Relaxed point defects in AgIn5S8 (F-43m)

Each is one defect in a periodic cell, named by the atoms that it adds and removes. Nearby atoms may have rearranged, and its site needn't be the most stable one. Unless it was free, the lattice is the bulk crystal's, which may come from another functional.

Sn in place of one In atom (Ag4In19S32Sn, charge -1), relaxed in r2SCAN:
56
Lattice="0 10.8813 0 -10.8813 0 0 0 0 10.8813" pbc="T T T"
S -6.625 1.058 1.168
S -9.828 4.256 1.166
S -1.317 6.721 1.248
S -4.161 9.568 1.248
In -4.032 1.363 1.408
S -1.465 1.441 1.425
In -1.514 4.041 1.382
In -9.522 6.85 1.407
S -9.44 9.416 1.425
In -6.841 9.371 1.383
S -4.067 3.963 1.46
S -6.921 6.818 1.46
Sn -8.083 2.799 2.627
In -2.716 8.168 2.719
S -4.002 1.429 3.995
In -1.417 1.418 4.007
S -1.467 3.999 3.982
S -9.454 6.88 3.994
S -6.884 9.415 3.981
In -9.466 9.464 4.008
In -4.034 4.017 4.06
In -6.866 6.849 4.061
S -9.645 1.237 4.189
S -4.158 6.724 4.177
S -1.266 9.616 4.171
S -6.626 4.257 4.373
Ag -5.453 0.006 5.419
Ag -10.876 5.43 5.421
S -1.269 1.255 6.691
S -4.16 4.177 6.739
S -6.706 6.721 6.739
S -9.629 9.615 6.692
In -9.466 1.417 6.844
In -4.018 6.865 6.847
In -1.422 9.463 6.842
S -6.884 1.44 6.89
S -9.441 3.999 6.889
In -6.84 4.041 6.943
S -1.442 6.884 6.865
S -4 9.441 6.864
In -2.715 2.705 8.139
In -8.177 8.167 8.138
S -9.453 1.43 9.428
S -4.003 6.881 9.425
In -1.426 6.863 9.442
S -1.444 9.438 9.421
In -4.02 9.458 9.441
In -6.866 1.364 9.457
In -9.518 4.017 9.456
S -6.917 3.964 9.495
S -4.158 1.247 9.582
S -1.314 4.176 9.584
S -9.636 6.726 9.581
S -6.706 9.568 9.583
Ag -5.427 5.457 10.855
Ag -0.003 10.879 10.869

Sn in place of one In atom (Ag4In19S32Sn, atomic moments summing to 0.7 μB), relaxed in r2SCAN:
56
Lattice="0 10.8813 0 -10.8813 0 0 0 0 10.8813" pbc="T T T"
S -6.68 1.203 1.247
S -9.677 4.198 1.247
S -1.265 6.708 1.264
S -4.171 9.615 1.264
In -3.997 1.408 1.418
S -1.43 1.448 1.444
In -1.459 4.032 1.413
In -9.47 6.881 1.417
S -9.429 9.447 1.445
In -6.845 9.42 1.414
S -4.024 3.99 1.453
S -6.889 6.856 1.452
Sn -8.134 2.745 2.7
In -2.711 8.168 2.721
S -4.005 1.445 3.997
In -1.437 1.422 4.021
In -3.997 4.025 4.036
S -1.43 4 3.997
S -9.433 6.873 3.997
In -6.854 6.88 4.036
In -9.457 9.442 4.022
S -6.879 9.448 3.998
S -9.613 1.265 4.176
S -6.679 4.199 4.242
S -4.166 6.712 4.181
S -1.253 9.626 4.18
Ag -5.429 0.01 5.435
Ag -10.87 5.451 5.436
S -1.254 1.266 6.699
S -4.17 4.181 6.71
S -6.699 6.709 6.711
S -9.613 9.625 6.699
In -9.457 1.422 6.879
S -6.879 1.448 6.879
S -9.431 4 6.878
In -6.846 4.033 6.908
In -4.01 6.869 6.863
S -1.433 6.887 6.882
S -3.992 9.446 6.88
In -1.414 9.465 6.865
In -2.712 2.724 8.158
In -8.155 8.167 8.158
S -9.433 1.446 9.448
In -6.855 1.406 9.445
In -9.474 4.026 9.444
S -3.993 6.886 9.44
S -1.434 9.446 9.443
S -6.891 3.989 9.472
In -1.418 6.869 9.46
In -4.012 9.462 9.457
S -4.167 1.264 9.613
S -1.266 4.181 9.617
S -9.614 6.713 9.614
S -6.698 9.614 9.617
Ag -10.864 0.01 10.878
Ag -5.422 5.455 10.867

Sn in place of one In atom (Ag8In39S64Sn, charge +1), relaxed in r2SCAN:
112
Lattice="-10.8813 0 10.8813 0 10.8813 10.8813 -10.8813 10.8813 0" pbc="T T T"
S -1.442 1.437 1.438
S -4.002 4.003 1.435
S -6.878 6.88 1.435
S -9.446 9.439 1.438
S -4.002 1.432 4.005
In -4.018 4.013 4.014
S -1.44 4.002 4.005
S -9.45 6.879 4.006
In -6.868 6.863 4.016
S -6.878 9.44 4.005
In -9.449 9.454 4.011
In -12.307 12.313 4.013
S -6.703 4.178 4.181
S -4.178 6.701 4.177
S -12.141 9.621 4.198
S -9.617 12.143 4.178
Ag -0.006 5.44 5.444
Ag -5.437 10.868 5.445
S -4.184 4.178 6.699
S -6.706 6.7 6.704
S -9.627 9.608 6.705
S -12.159 12.139 6.709
S -6.878 1.432 6.883
S -9.449 4.002 6.883
In -6.869 4.013 6.865
S -12.374 6.86 6.865
In -4.018 6.864 6.866
S -1.442 6.883 6.885
S -14.905 9.388 6.864
S -3.998 9.439 6.883
In -12.289 9.478 6.863
In -9.459 12.305 6.863
S -6.876 12.317 6.879
S -9.448 14.886 6.878
In -8.145 8.165 8.157
In -13.605 13.623 8.159
S -9.445 1.435 9.441
S -6.878 4.001 9.442
S -14.9 6.86 9.395
S -3.999 6.881 9.441
S -12.336 9.426 9.43
S -1.441 9.439 9.441
S -9.448 12.314 9.437
S -6.884 14.878 9.43
In -9.448 4.009 9.457
In -12.281 6.859 9.481
In -14.902 9.477 9.481
In -4.013 9.455 9.455
In -17.751 12.312 9.458
In -6.869 12.301 9.46
In -9.461 14.893 9.458
In -12.306 17.748 9.458
S -12.139 4.193 9.626
S -9.619 6.706 9.606
S -17.568 9.621 9.626
S -6.7 9.619 9.622
S -15.055 12.141 9.607
S -4.175 12.151 9.615
S -12.143 15.061 9.623
S -9.61 17.585 9.615
Ag -5.436 5.437 10.873
Ag -10.888 10.866 10.876
Ag -5.447 16.308 10.872
Ag -10.884 21.754 10.88
S -9.62 4.178 12.143
S -12.157 6.705 12.144
S -15.059 9.607 12.139
S -4.181 9.616 12.148
S -17.587 12.143 12.148
S -6.707 12.143 12.144
S -9.622 15.059 12.141
S -12.15 17.584 12.154
In -12.308 4.011 12.316
In -9.457 6.86 12.307
S -6.875 6.877 12.32
S -9.446 9.431 12.318
In -17.754 9.455 12.316
In -6.869 9.458 12.303
In -14.903 12.306 12.307
S -12.329 12.316 12.319
In -4.02 12.307 12.308
S -14.887 14.886 12.32
In -12.306 14.895 12.304
In -9.457 17.744 12.308
In -13.603 8.164 13.618
In -19.044 13.604 13.601
In -8.161 13.608 13.601
In -13.58 19.071 13.594
S -9.442 6.876 14.889
S -6.883 9.428 14.879
In -9.46 9.458 14.895
S -14.886 12.317 14.889
In -12.304 12.301 14.897
In -14.902 14.879 14.881
S -12.333 14.878 14.88
In -17.76 17.741 14.882
S -12.142 9.619 15.065
S -9.617 12.144 15.057
S -17.576 15.066 15.071
S -15.043 17.599 15.101
Ag -5.447 10.867 16.316
Ag -10.889 16.308 16.317
S -9.614 9.616 17.583
S -12.149 12.15 17.588
S -15.049 15.101 17.598
S -17.546 17.597 17.602
In -12.307 9.456 17.75
In -9.456 12.306 17.745
In -17.768 14.878 17.743
Sn -14.902 17.742 17.75
In -13.578 13.6 19.065
In -19.05 19.071 19.066
